Relaxed crystal structures

Ac2CoFeO6 (Fm-3m), relaxed in r2SCAN+U:
{"group": "Fm-3m", "cell": {"a": 7.83}, "sites": [["Ac", "8c", 0.25, 0.25, 0.25], ["Fe", "4a", 0, 0, 0], ["Co", "4b", 0.5, 0.5, 0.5], ["O", "24e", 0.2543, 0, 0]]}

La2CoFeO6 (C2/m), relaxed in r2SCAN+U:
{"group": "I2/m", "cell": {"a": 5.515, "b": 5.445, "c": 7.712, "beta": 90.28}, "sites": [["La", "4i", 0.5049, 0, 0.2489], ["Fe", "2a", 0, 0, 0], ["Co", "2c", 0.5, 0.5, 0], ["O", "4i", 0.0688, 0, 0.2537], ["O", "8j", 0.2548, 0.2535, 0.9626]]}

Ac2CoFeO6 (C2/m), relaxed in r2SCAN+U:
{"group": "I2/m", "cell": {"a": 5.565, "b": 5.542, "c": 7.843, "beta": 90.04}, "sites": [["Ac", "4i", 0.5005, 0, 0.2498], ["Fe", "2a", 0, 0, 0], ["Co", "2c", 0.5, 0.5, 0], ["O", "4i", 0.0306, 0, 0.2532], ["O", "8j", 0.254, 0.2537, 0.9842]]}

Tl2CoFeO6 (R3), relaxed in r2SCAN+U:
{"group": "R3", "cell": {"a": 5.352, "c": 13.399}, "sites": [["Tl", "3a", 0, 0, 0.29], ["Tl", "3a", 0, 0, 0.7853], ["Co", "3a", 0, 0, 0.0197], ["Fe", "3a", 0, 0, 0.5238], ["O", "9b", 0.409, 0.0175, 0.2668], ["O", "9b", 0.5987, 0.9988, 0.7639]]}
